Relaxed surfaces of GaTe (P63/mmc)

Miller indices refer to the conventional cell with roughly a = 4.1 Å, c = 17.5 Å. A slab's termination, or an adsorbate's site, needn't be the most stable one. Unless it was free, the lattice is the bulk crystal's, which may come from another functional.

A (0001) slab (4 Ga and 4 Te atoms), relaxed in r2SCAN:
8
Lattice="4.092 0 0 -2.046 3.5437 0 0 0 28.0008" pbc="T T F"
Te 2.046 1.181 7.131
Ga 0 2.362 8.382
Ga 0 2.362 10.818
Te 2.046 1.181 12.073
Te 0 2.362 15.928
Ga 2.046 1.181 17.183
Ga 2.046 1.181 19.619
Te 0 2.362 20.869
